Computed properties of FrCs5H2F4 (C2/m)

This crystal was modelled from Fr3HF2 (P-3m1; itself a constructed crystal) by replacing 83.3% of the Fr by Cs in an ordered pattern.

Method
r2SCAN: meta-GGA DFT, gave the structure
HSE06: hybrid DFT, at the r2SCAN geometry
PBEsol: plane-wave DFT, relaxed for itself

Computing times, on virtual CPUs of a shared AMD EPYC server
Method | k-points | One run
r2SCAN | 6×6×6 | 2.6 min on 1 CPU
PBEsol | 6×6×6 | 1.7 min on 1 CPU
r2SCAN+D3(BJ)-ATM | 6×6×6 | 73 s on 2 CPUs
HSE06 | 3×3×3 | 58 s on 2 CPUs
One run is the wall time to compute the 12-atom cell from scratch, at fixed geometry with those k-points, plus any analysis of its bands, orbitals and charges, which differs between methods.

Properties
Property | Method and value
Band gap (eV) | r2SCAN gives 3.53, HSE06 gives 4.13, PBEsol gives 2.98
Formation energy (eV/atom) | r2SCAN gives −1.977, PBEsol gives −1.821
Volume per atom (Å³) | r2SCAN gives 28.97, PBEsol gives 27.93
Mean static permittivity | r2SCAN gives 8.7, PBEsol gives 10.1
Bulk modulus (GPa) | PBEsol gives 19
Harmonic-mean electron mass (m_e) | r2SCAN gives 0.479, PBEsol gives 0.451
Harmonic-mean hole mass (m_e) | PBEsol gives 7.88

In r2SCAN the gap is indirect; the valence edge is mainly H s.

Stability
At 0 K, r2SCAN finds no imaginary vibration at the zone centre.

Structure
data_FrCs5H2F4
_symmetry_space_group_name_H-M 'C2/m'
_symmetry_Int_Tables_number 12
_cell_length_a 22.637
_cell_length_b 4.335
_cell_length_c 7.51
_cell_angle_alpha 90
_cell_angle_beta 109.37
_cell_angle_gamma 90
loop_
_atom_site_label
_atom_site_fract_x
_atom_site_fract_y
_atom_site_fract_z
H1 0.2511 0 0.2543
F1 0.581 0 0.2433
F2 0.0827 0 0.7538
Cs1 0 0 0
Fr1 0 0.5 0.5
Cs2 0.1611 0 0.4927
Cs3 0.3379 0 0.003

Fr has 6 F at 3.07 to 3.08 Å.